Relaxed surfaces of AlSi7Mg8As16 (P-4)

Miller indices refer to the conventional cell with roughly a = 8.4 Å, c = 10.7 Å. A slab's termination, or an adsorbate's site, needn't be the most stable one. Unless it was free, the lattice is the bulk crystal's, which may come from another functional.

A (112) slab (3 Al, 48 As, 24 Mg and 21 Si atoms), relaxed in RPBE with the first 32 atoms held:
96
Lattice="12.0515 0 0 0 16.2848 0 0 0 24.7781" pbc="T T F"
As 4.529 6.941 11.213
Mg 9.039 0.654 11.349
As 10.54 6.96 11.267
As 4.317 10.825 11.349
Si 9.016 12.902 11.344
Mg 3.013 0.7 11.399
As 4.72 2.697 11.44
As 10.764 2.723 11.378
Mg 3.025 4.727 11.386
Mg 9.027 4.762 11.354
Si 3.013 8.805 11.358
Si 9.039 8.834 11.39
As 10.32 10.871 11.378
Si 3.036 12.86 11.382
As 4.524 14.758 11.515
As 10.489 14.752 11.481
As 1.562 12.82 13.237
As 7.527 12.853 13.246
As 7.313 0.486 13.411
As 1.305 0.55 13.391
Si 0.029 2.546 13.396
Si 5.997 2.512 13.427
Mg 0 6.59 13.4
Mg 6.026 6.59 13.4
As 1.709 8.603 13.368
As 7.757 8.628 13.417
Mg 0.023 10.674 13.396
Mg 6.002 10.656 13.413
Al 0 14.732 13.4
Si 6.026 14.732 13.4
As 7.523 4.379 13.541
As 1.512 4.431 13.565
As 10.703 11.509 6.921
As 4.652 11.578 6.878
As 10.41 15.275 7.033
As 4.34 15.332 7.095
As 4.613 2.772 7.195
As 11.018 7.174 7.15
As 4.768 7.229 7.334
As 10.72 2.781 7.368
Mg 3.397 5.025 7.774
Mg 9.498 5.141 7.794
Mg 9.56 9.26 7.813
Mg 3.425 9.444 7.817
Si 9.53 13.22 7.819
Si 3.488 13.267 7.834
Si 3.32 1.01 7.927
Si 9.406 0.906 7.967
As 7.481 0.972 9.181
Mg 5.959 11.086 9.226
As 1.422 0.987 9.255
Al 5.987 2.979 9.311
As 7.343 5.036 9.275
Si 6.031 7.028 9.305
Si 11.955 6.985 9.281
Mg 12 11.11 9.277
As 7.73 13.075 9.339
Mg 5.997 15.082 9.278
Mg 11.951 15.074 9.289
Si 0.001 2.947 9.358
As 1.276 4.974 9.362
As 1.729 13.125 9.396
As 1.44 8.859 9.506
As 7.516 8.923 9.499
As 4.486 2.472 15.332
As 10.501 2.464 15.251
As 10.329 6.335 15.403
Si 3.031 8.412 15.386
Mg 2.984 12.46 15.44
As 4.747 14.487 15.401
Mg 2.975 0.238 15.479
Si 2.959 4.346 15.501
Si 8.965 4.332 15.495
As 4.304 6.371 15.462
Si 9.029 8.34 15.468
As 4.46 10.31 15.524
As 10.426 10.339 15.521
As 10.683 14.489 15.457
Mg 8.967 0.25 15.566
Mg 8.912 12.56 15.574
Si 0.318 10.372 16.771
Mg 0.472 1.965 16.927
Al 6.422 10.348 16.922
Si 0.417 14.361 16.926
Mg 6.482 2.164 17.029
Mg 0.401 6.228 16.96
Mg 6.505 6.208 16.978
Si 6.515 14.406 16.99
As 1.659 8.533 17.37
As 7.831 8.434 17.503
As 1.851 4.131 17.554
As 8.037 4.177 17.638
As 1.339 12.294 17.639
As 7.415 12.43 17.807
As 1.649 16.044 17.816
As 7.594 16.196 17.882

A (112) slab (3 Al, 48 As, 24 Mg and 21 Si atoms), relaxed in RPBE with the first 48 atoms held:
96
Lattice="12.0515 0 0 0 16.2848 0 0 0 24.7781" pbc="T T F"
As 4.652 11.578 5.628
As 10.703 11.509 5.671
As 4.34 15.332 5.845
As 10.41 15.275 5.783
As 4.613 2.772 5.945
As 11.018 7.174 5.9
As 10.72 2.781 6.118
As 4.768 7.229 6.084
Mg 3.397 5.025 6.524
Mg 9.498 5.141 6.544
Mg 9.56 9.26 6.563
Mg 3.425 9.444 6.567
Si 9.53 13.22 6.569
Si 3.488 13.267 6.584
Si 9.406 0.906 6.717
Si 3.32 1.01 6.677
As 7.481 0.972 7.931
As 1.422 0.987 8.005
As 7.343 5.036 8.025
Si 11.955 6.985 8.031
Mg 5.959 11.086 7.976
Mg 12 11.11 8.027
Mg 5.997 15.082 8.028
Mg 11.951 15.074 8.039
Si 0.001 2.947 8.108
Al 5.987 2.979 8.061
As 1.276 4.974 8.112
Si 6.031 7.028 8.055
As 1.729 13.125 8.146
As 7.73 13.075 8.089
As 7.516 8.923 8.249
As 1.44 8.859 8.256
As 4.529 6.941 9.963
As 10.54 6.96 10.017
Mg 3.013 0.7 10.149
Mg 9.039 0.654 10.099
As 10.764 2.723 10.128
Mg 3.025 4.727 10.136
Mg 9.027 4.762 10.104
Si 3.013 8.805 10.108
Si 9.039 8.834 10.14
As 4.317 10.825 10.099
As 10.32 10.871 10.128
Si 3.036 12.86 10.132
Si 9.016 12.902 10.094
As 4.72 2.697 10.19
As 10.489 14.752 10.231
As 4.524 14.758 10.265
As 1.614 12.877 12.04
As 7.572 12.879 12.035
Mg 0.019 6.62 12.117
Mg 6.017 6.578 12.145
Mg 0.104 10.725 12.085
Mg 6.048 10.687 12.11
Si 6.055 14.739 12.105
Al 0.013 14.761 12.124
As 7.33 0.51 12.178
As 1.329 0.581 12.207
Si 5.98 2.524 12.201
Si 0.02 2.559 12.162
As 1.761 8.611 12.157
As 7.767 8.623 12.187
As 1.511 4.448 12.306
As 7.54 4.375 12.307
As 10.498 2.483 14.013
As 4.49 2.485 14.112
As 10.348 6.355 14.128
As 4.793 14.495 14.129
Si 2.967 4.363 14.237
As 4.333 6.374 14.241
Si 3.085 8.429 14.164
Si 9.064 8.366 14.219
As 4.52 10.323 14.249
As 10.483 10.353 14.216
Mg 3.039 12.468 14.235
As 10.721 14.514 14.207
Mg 3.018 0.227 14.268
Mg 8.977 0.252 14.336
Si 8.974 4.358 14.269
Mg 8.974 12.571 14.363
Si 0.346 10.39 15.513
Mg 0.486 1.891 15.644
Mg 6.55 6.235 15.739
Mg 0.404 6.296 15.698
Al 6.466 10.376 15.671
Si 0.45 14.376 15.682
Si 6.544 14.43 15.734
Mg 6.515 2.215 15.787
As 1.697 8.565 16.137
As 1.771 4.131 16.238
As 7.878 8.466 16.261
As 8.078 4.212 16.423
As 1.356 12.304 16.399
As 7.445 12.46 16.569
As 1.689 16.035 16.604
As 7.598 16.226 16.645

A (112) slab (3 Al, 48 As, 24 Mg and 21 Si atoms), relaxed in RPBE with the first 48 atoms held:
96
Lattice="12.0515 0 0 0 16.2848 0 0 0 24.7781" pbc="T T F"
As 7.594 16.196 5.647
As 7.415 12.43 5.721
As 1.649 16.044 5.712
As 8.037 4.177 5.891
As 1.339 12.294 5.889
As 1.851 4.131 5.974
As 7.831 8.434 6.025
As 1.659 8.533 6.159
Mg 6.482 2.164 6.499
Si 6.515 14.406 6.538
Mg 0.472 1.965 6.601
Mg 0.401 6.228 6.568
Mg 6.505 6.208 6.55
Al 6.422 10.348 6.606
Si 0.417 14.361 6.602
Si 0.318 10.372 6.758
Mg 2.975 0.238 8.049
Mg 8.967 0.25 7.962
Si 2.959 4.346 8.028
Si 8.965 4.332 8.033
As 4.46 10.31 8.004
As 10.426 10.339 8.007
Mg 8.912 12.56 7.954
As 10.329 6.335 8.126
As 4.304 6.371 8.066
Si 9.029 8.34 8.06
Si 3.031 8.412 8.142
Mg 2.984 12.46 8.088
As 4.747 14.487 8.127
As 10.683 14.489 8.071
As 4.486 2.472 8.196
As 10.501 2.464 8.277
As 1.512 4.431 9.963
As 7.523 4.379 9.987
As 7.313 0.486 10.117
As 1.305 0.55 10.137
Si 0.029 2.546 10.132
Si 5.997 2.512 10.101
Mg 0 6.59 10.128
Mg 6.026 6.59 10.128
As 7.757 8.628 10.111
Mg 0.023 10.674 10.132
Mg 6.002 10.656 10.116
Al 0 14.732 10.128
Si 6.026 14.732 10.128
As 1.709 8.603 10.16
As 1.562 12.82 10.291
As 7.527 12.853 10.282
Mg 3.1 0.664 12.04
Mg 9.072 0.605 12.144
As 4.768 2.69 12.143
As 10.754 2.721 12.15
Mg 3.046 4.691 12.085
Si 3.064 12.83 12.099
Si 9.04 12.888 12.139
As 4.565 14.712 12.052
As 10.544 14.709 12.101
Mg 8.977 4.759 12.191
Si 3.008 8.802 12.176
Si 9.025 8.812 12.165
As 10.329 10.839 12.166
As 4.522 6.928 12.305
As 10.553 6.945 12.313
As 4.355 10.797 12.263
As 1.434 8.838 14.023
As 1.284 4.947 14.114
As 7.526 8.913 14.067
As 1.774 13.094 14.116
As 1.474 0.977 14.197
Si 0.017 2.918 14.15
Si 6.044 7.019 14.2
As 7.773 13.077 14.167
As 7.53 0.962 14.334
Al 6.028 2.963 14.272
As 7.358 5.034 14.316
Si 11.967 6.954 14.292
Mg 12.006 11.114 14.263
Mg 6.041 15.077 14.286
Mg 12.022 15.057 14.283
Mg 6.018 11.101 14.367
Si 9.445 0.884 15.567
Si 3.329 1.002 15.588
Mg 3.361 4.943 15.732
Mg 9.552 5.137 15.747
Mg 9.61 9.192 15.731
Mg 3.409 9.575 15.659
Si 9.56 13.199 15.703
Si 3.519 13.264 15.69
As 4.603 7.248 16.044
As 10.762 2.759 16.157
As 4.623 2.747 16.367
As 11.089 7.14 16.442
As 4.348 15.334 16.435
As 10.441 15.25 16.505
As 10.71 11.478 16.616
As 4.685 11.605 16.698

A (112) slab with Cl added as an adsorbate (3 Al, 48 As, 1 Cl, 24 Mg and 21 Si atoms), relaxed in RPBE with the first 48 atoms held:
97
Lattice="12.0515 0 0 0 16.2848 0 0 0 24.7781" pbc="T T F"
As 7.594 16.196 5.647
As 7.415 12.43 5.721
As 1.649 16.044 5.712
As 8.037 4.177 5.891
As 1.339 12.294 5.889
As 1.851 4.131 5.974
As 7.831 8.434 6.025
As 1.659 8.533 6.159
Mg 6.482 2.164 6.499
Si 6.515 14.406 6.538
Mg 0.472 1.965 6.601
Mg 0.401 6.228 6.568
Mg 6.505 6.208 6.55
Al 6.422 10.348 6.606
Si 0.417 14.361 6.602
Si 0.318 10.372 6.758
Mg 2.975 0.238 8.049
Mg 8.967 0.25 7.962
Si 2.959 4.346 8.028
Si 8.965 4.332 8.033
As 4.46 10.31 8.004
As 10.426 10.339 8.007
Mg 8.912 12.56 7.954
As 10.329 6.335 8.126
As 4.304 6.371 8.066
Si 9.029 8.34 8.06
Si 3.031 8.412 8.142
Mg 2.984 12.46 8.088
As 4.747 14.487 8.127
As 10.683 14.489 8.071
As 4.486 2.472 8.196
As 10.501 2.464 8.277
As 1.512 4.431 9.963
As 7.523 4.379 9.987
As 7.313 0.486 10.117
As 1.305 0.55 10.137
Si 0.029 2.546 10.132
Si 5.997 2.512 10.101
Mg 0 6.59 10.128
Mg 6.026 6.59 10.128
As 7.757 8.628 10.111
Mg 0.023 10.674 10.132
Mg 6.002 10.656 10.116
Al 0 14.732 10.128
Si 6.026 14.732 10.128
As 1.709 8.603 10.16
As 1.562 12.82 10.291
As 7.527 12.853 10.282
Mg 3.108 0.677 12.044
As 4.765 2.723 12.145
Mg 9.115 4.683 12.087
Si 9.117 8.82 12.097
As 10.363 10.86 12.139
Si 3.065 12.853 12.099
As 4.568 14.733 12.05
As 10.525 14.679 12.119
Mg 9.048 0.569 12.163
As 10.789 2.633 12.165
Mg 2.975 4.661 12.154
Si 2.926 8.898 12.194
As 4.349 10.827 12.217
Si 9.012 12.858 12.155
As 10.563 6.915 12.287
As 4.396 6.967 12.39
Si 6.598 6.83 14.046
As 7.641 8.923 13.992
As 1.414 8.836 14.086
As 1.759 13.073 14.11
As 1.494 0.902 14.219
Si 0.035 2.847 14.18
As 1.272 4.893 14.21
Mg 12.018 11.095 14.248
As 7.705 12.873 14.187
Al 5.977 2.889 14.31
As 7.609 4.769 14.259
Si 11.972 6.932 14.265
Mg 6.061 14.951 14.29
Mg 11.992 15.017 14.308
As 7.489 0.882 14.352
Mg 5.809 10.9 14.445
As 4.481 6.986 14.882
Si 9.402 0.789 15.591
Si 3.347 0.9 15.623
Mg 9.667 9.174 15.733
Si 3.462 13.097 15.743
Si 9.508 13.095 15.701
Mg 9.74 4.987 15.766
Mg 3.102 5.038 16.141
Mg 3.144 8.999 16.143
As 10.809 2.588 16.208
As 4.545 2.739 16.389
As 11.075 7.101 16.423
As 10.38 15.149 16.509
As 4.37 15.184 16.45
As 10.738 11.44 16.623
As 4.462 11.32 16.765
Cl 2.894 7.018 17.701

A (112) slab with Cl added as an adsorbate (3 Al, 48 As, 1 Cl, 24 Mg and 21 Si atoms), relaxed in RPBE with the first 48 atoms held:
97
Lattice="12.0515 0 0 0 16.2848 0 0 0 24.7781" pbc="T T F"
As 4.652 11.578 5.628
As 10.703 11.509 5.671
As 4.34 15.332 5.845
As 10.41 15.275 5.783
As 4.613 2.772 5.945
As 11.018 7.174 5.9
As 10.72 2.781 6.118
As 4.768 7.229 6.084
Mg 3.397 5.025 6.524
Mg 9.498 5.141 6.544
Mg 9.56 9.26 6.563
Mg 3.425 9.444 6.567
Si 9.53 13.22 6.569
Si 3.488 13.267 6.584
Si 9.406 0.906 6.717
Si 3.32 1.01 6.677
As 7.481 0.972 7.931
As 1.422 0.987 8.005
As 7.343 5.036 8.025
Si 11.955 6.985 8.031
Mg 5.959 11.086 7.976
Mg 12 11.11 8.027
Mg 5.997 15.082 8.028
Mg 11.951 15.074 8.039
Si 0.001 2.947 8.108
Al 5.987 2.979 8.061
As 1.276 4.974 8.112
Si 6.031 7.028 8.055
As 1.729 13.125 8.146
As 7.73 13.075 8.089
As 7.516 8.923 8.249
As 1.44 8.859 8.256
As 4.529 6.941 9.963
As 10.54 6.96 10.017
Mg 3.013 0.7 10.149
Mg 9.039 0.654 10.099
As 10.764 2.723 10.128
Mg 3.025 4.727 10.136
Mg 9.027 4.762 10.104
Si 3.013 8.805 10.108
Si 9.039 8.834 10.14
As 4.317 10.825 10.099
As 10.32 10.871 10.128
Si 3.036 12.86 10.132
Si 9.016 12.902 10.094
As 4.72 2.697 10.19
As 10.489 14.752 10.231
As 4.524 14.758 10.265
As 1.599 12.861 12.045
As 7.581 12.884 12.043
As 7.355 0.47 12.15
Si 11.997 2.44 12.124
Mg 6.083 6.634 12.109
Mg 0.017 6.704 12.085
Mg 0.083 10.71 12.11
Mg 6.02 10.728 12.127
Si 6.059 14.732 12.091
Al 12.047 14.742 12.146
Si 6.07 2.508 12.155
As 1.798 8.618 12.185
As 7.748 8.694 12.173
As 1.349 0.555 12.266
As 7.535 4.406 12.253
As 1.314 4.41 12.627
As 10.362 2.408 13.86
As 10.297 6.425 14.025
As 4.71 2.483 14.13
Si 3.404 4.441 14.056
As 4.797 14.508 14.12
Si 9.011 4.379 14.156
Si 8.973 8.382 14.234
Si 3.125 8.467 14.195
Mg 3.02 12.506 14.247
Mg 3.144 0.288 14.294
As 4.547 6.511 14.263
As 10.45 10.348 14.268
As 4.525 10.381 14.296
As 10.714 14.616 14.264
Mg 8.817 0.281 14.409
Mg 9 12.627 14.366
Mg 0.376 1.491 15.179
As 1.387 4.11 15.176
Mg 0.295 6.498 15.598
Si 0.328 10.398 15.552
Al 6.473 10.418 15.725
Si 0.474 14.405 15.705
Si 6.495 14.524 15.784
As 1.731 8.598 16.186
Mg 6.302 2.658 16.315
Mg 6.375 5.957 16.257
As 7.786 8.405 16.285
As 8.444 4.243 16.386
As 1.344 12.318 16.421
As 7.468 12.549 16.58
As 1.737 16.066 16.6
As 7.439 0.099 16.729
Cl 5.029 4.354 17.634

A (112) slab with Cl added as an adsorbate (3 Al, 48 As, 1 Cl, 24 Mg and 21 Si atoms), relaxed in RPBE with the first 48 atoms held:
97
Lattice="12.0515 0 0 0 16.2848 0 0 0 24.7781" pbc="T T F"
As 7.594 16.196 5.647
As 7.415 12.43 5.721
As 1.649 16.044 5.712
As 8.037 4.177 5.891
As 1.339 12.294 5.889
As 1.851 4.131 5.974
As 7.831 8.434 6.025
As 1.659 8.533 6.159
Mg 6.482 2.164 6.499
Si 6.515 14.406 6.538
Mg 0.472 1.965 6.601
Mg 0.401 6.228 6.568
Mg 6.505 6.208 6.55
Al 6.422 10.348 6.606
Si 0.417 14.361 6.602
Si 0.318 10.372 6.758
Mg 2.975 0.238 8.049
Mg 8.967 0.25 7.962
Si 2.959 4.346 8.028
Si 8.965 4.332 8.033
As 4.46 10.31 8.004
As 10.426 10.339 8.007
Mg 8.912 12.56 7.954
As 10.329 6.335 8.126
As 4.304 6.371 8.066
Si 9.029 8.34 8.06
Si 3.031 8.412 8.142
Mg 2.984 12.46 8.088
As 4.747 14.487 8.127
As 10.683 14.489 8.071
As 4.486 2.472 8.196
As 10.501 2.464 8.277
As 1.512 4.431 9.963
As 7.523 4.379 9.987
As 7.313 0.486 10.117
As 1.305 0.55 10.137
Si 0.029 2.546 10.132
Si 5.997 2.512 10.101
Mg 0 6.59 10.128
Mg 6.026 6.59 10.128
As 7.757 8.628 10.111
Mg 0.023 10.674 10.132
Mg 6.002 10.656 10.116
Al 0 14.732 10.128
Si 6.026 14.732 10.128
As 1.709 8.603 10.16
As 1.562 12.82 10.291
As 7.527 12.853 10.282
Mg 3.116 0.67 12.038
Mg 9.075 0.573 12.137
As 10.755 2.66 12.133
Mg 3.008 4.614 12.085
Si 9.092 8.823 12.119
As 10.332 10.877 12.13
Si 3.065 12.86 12.104
Si 9.029 12.905 12.14
As 4.588 14.723 12.067
As 10.569 14.692 12.117
As 4.803 2.699 12.17
Mg 9.038 4.697 12.161
Si 2.901 8.904 12.181
As 10.543 6.918 12.292
As 4.349 10.814 12.285
As 4.333 6.956 12.642
As 1.284 8.919 13.943
As 1.216 4.896 14.048
As 7.642 8.95 14.038
Si 6.449 6.923 14.131
As 1.796 13.095 14.13
As 1.474 0.931 14.19
Si 12.026 2.855 14.164
As 7.793 13.089 14.189
As 7.68 0.945 14.308
Al 6.07 2.811 14.329
As 7.516 4.866 14.336
Si 11.954 6.943 14.267
Mg 11.94 11.195 14.252
Mg 6.091 15.145 14.313
Mg 6.061 11.114 14.387
Mg 11.979 15.025 14.363
As 4.387 7.18 15.191
Mg 3.339 9.737 15.331
Si 3.315 0.952 15.608
Mg 3.271 4.763 15.618
Si 3.549 13.228 15.704
Si 9.586 13.217 15.748
Mg 9.684 5.073 15.834
Mg 9.699 9.147 15.755
Si 9.217 0.93 16.103
As 10.841 2.713 16.216
As 4.611 2.7 16.402
As 11.175 7.118 16.458
As 4.364 15.299 16.46
As 10.722 11.447 16.622
As 10.478 15.188 16.602
As 4.67 11.514 16.693
Cl 8.2 1.292 17.93

A (112) slab (3 Al, 48 As, 24 Mg and 21 Si atoms), relaxed in RPBE with the first 48 atoms held:
96
Lattice="12.0515 0 0 0 16.2848 0 0 0 24.7781" pbc="T T F"
As 7.594 16.196 5.647
As 7.415 12.43 5.721
As 1.649 16.044 5.712
As 8.037 4.177 5.891
As 1.339 12.294 5.889
As 1.851 4.131 5.974
As 7.831 8.434 6.025
As 1.659 8.533 6.159
Mg 6.482 2.164 6.499
Si 6.515 14.406 6.538
Mg 0.472 1.965 6.601
Mg 0.401 6.228 6.568
Mg 6.505 6.208 6.55
Al 6.422 10.348 6.606
Si 0.417 14.361 6.602
Si 0.318 10.372 6.758
Mg 2.975 0.238 8.049
Mg 8.967 0.25 7.962
Si 2.959 4.346 8.028
Si 8.965 4.332 8.033
As 4.46 10.31 8.004
As 10.426 10.339 8.007
Mg 8.912 12.56 7.954
As 10.329 6.335 8.126
As 4.304 6.371 8.066
Si 9.029 8.34 8.06
Si 3.031 8.412 8.142
Mg 2.984 12.46 8.088
As 4.747 14.487 8.127
As 10.683 14.489 8.071
As 4.486 2.472 8.196
As 10.501 2.464 8.277
As 1.512 4.431 9.963
As 7.523 4.379 9.987
As 7.313 0.486 10.117
As 1.305 0.55 10.137
Si 0.029 2.546 10.132
Si 5.997 2.512 10.101
Mg 0 6.59 10.128
Mg 6.026 6.59 10.128
As 7.757 8.628 10.111
Mg 0.023 10.674 10.132
Mg 6.002 10.656 10.116
Al 0 14.732 10.128
Si 6.026 14.732 10.128
As 1.709 8.603 10.16
As 1.562 12.82 10.291
As 7.527 12.853 10.282
Mg 3.114 0.67 12.024
Mg 9.069 0.565 12.137
Mg 2.988 4.613 12.087
Mg 9.055 4.708 12.136
Si 9.096 8.815 12.116
As 10.335 10.868 12.128
Si 3.06 12.851 12.102
Si 9.036 12.89 12.125
As 4.572 14.719 12.057
As 10.56 14.689 12.117
As 4.787 2.703 12.16
As 10.76 2.655 12.152
Si 2.886 8.906 12.186
As 10.559 6.919 12.304
As 4.342 10.807 12.291
As 4.317 6.957 12.667
As 1.28 8.925 13.966
As 7.66 8.948 14.045
As 1.233 4.911 14.084
Si 6.441 6.941 14.116
As 1.795 13.085 14.14
As 1.507 0.958 14.2
Si 0.006 2.872 14.154
Mg 11.926 11.195 14.241
As 7.783 13.053 14.167
As 7.548 0.919 14.346
Al 6.051 2.91 14.284
As 7.53 4.896 14.313
Si 11.952 6.951 14.298
Mg 6.047 15.046 14.293
Mg 12.033 15.049 14.304
Mg 6.06 11.076 14.377
As 4.401 7.183 15.219
Mg 3.344 9.73 15.337
Si 9.451 0.838 15.597
Si 3.345 0.957 15.617
Mg 3.292 4.768 15.641
Si 3.545 13.22 15.713
Si 9.555 13.162 15.721
Mg 9.697 5.078 15.784
Mg 9.711 9.132 15.783
As 10.811 2.674 16.198
As 4.661 2.702 16.398
As 11.168 7.097 16.489
As 10.444 15.208 16.527
As 4.37 15.289 16.468
As 10.718 11.462 16.647
As 4.683 11.513 16.692

A (112) slab (3 Al, 48 As, 24 Mg and 21 Si atoms), relaxed in RPBE with the first 48 atoms held:
96
Lattice="12.0515 0 0 0 16.2848 0 0 0 24.7781" pbc="T T F"
As 4.652 11.578 5.628
As 10.703 11.509 5.671
As 4.34 15.332 5.845
As 10.41 15.275 5.783
As 4.613 2.772 5.945
As 11.018 7.174 5.9
As 10.72 2.781 6.118
As 4.768 7.229 6.084
Mg 3.397 5.025 6.524
Mg 9.498 5.141 6.544
Mg 9.56 9.26 6.563
Mg 3.425 9.444 6.567
Si 9.53 13.22 6.569
Si 3.488 13.267 6.584
Si 9.406 0.906 6.717
Si 3.32 1.01 6.677
As 7.481 0.972 7.931
As 1.422 0.987 8.005
As 7.343 5.036 8.025
Si 11.955 6.985 8.031
Mg 5.959 11.086 7.976
Mg 12 11.11 8.027
Mg 5.997 15.082 8.028
Mg 11.951 15.074 8.039
Si 0.001 2.947 8.108
Al 5.987 2.979 8.061
As 1.276 4.974 8.112
Si 6.031 7.028 8.055
As 1.729 13.125 8.146
As 7.73 13.075 8.089
As 7.516 8.923 8.249
As 1.44 8.859 8.256
As 4.529 6.941 9.963
As 10.54 6.96 10.017
Mg 3.013 0.7 10.149
Mg 9.039 0.654 10.099
As 10.764 2.723 10.128
Mg 3.025 4.727 10.136
Mg 9.027 4.762 10.104
Si 3.013 8.805 10.108
Si 9.039 8.834 10.14
As 4.317 10.825 10.099
As 10.32 10.871 10.128
Si 3.036 12.86 10.132
Si 9.016 12.902 10.094
As 4.72 2.697 10.19
As 10.489 14.752 10.231
As 4.524 14.758 10.265
As 1.62 12.869 12.046
As 7.591 12.89 12.047
As 7.349 0.474 12.147
Mg 6.079 6.629 12.098
Mg 12.027 6.696 12.109
Mg 0.124 10.717 12.066
Mg 6.041 10.725 12.107
Al 0.007 14.734 12.131
Si 6.059 14.73 12.09
Si 11.957 2.445 12.16
Si 6.061 2.514 12.152
As 1.787 8.595 12.173
As 7.766 8.688 12.185
As 1.326 0.562 12.26
As 7.546 4.404 12.298
As 1.296 4.408 12.673
As 10.335 2.414 13.929
As 4.643 2.427 14.091
Si 3.385 4.413 14.093
As 10.283 6.402 14.062
As 4.829 14.488 14.133
Si 9.045 8.423 14.221
Si 3.11 8.464 14.18
As 10.526 10.369 14.212
Mg 3.044 12.493 14.245
Mg 3.105 0.214 14.283
Mg 8.892 0.177 14.344
Si 8.95 4.374 14.285
As 4.509 6.491 14.266
As 4.532 10.357 14.261
As 10.762 14.544 14.253
Mg 9.006 12.59 14.381
Mg 0.367 1.482 15.204
As 1.365 4.105 15.218
Si 0.362 10.408 15.549
Mg 0.287 6.515 15.605
Al 6.474 10.426 15.692
Si 0.502 14.385 15.718
Mg 6.641 2.261 15.843
Mg 6.707 6.283 15.803
Si 6.563 14.467 15.768
As 1.749 8.597 16.188
As 7.921 8.553 16.293
As 1.385 12.309 16.441
As 8.169 4.248 16.478
As 7.464 12.489 16.582
As 1.742 16.062 16.617
As 7.612 16.246 16.704
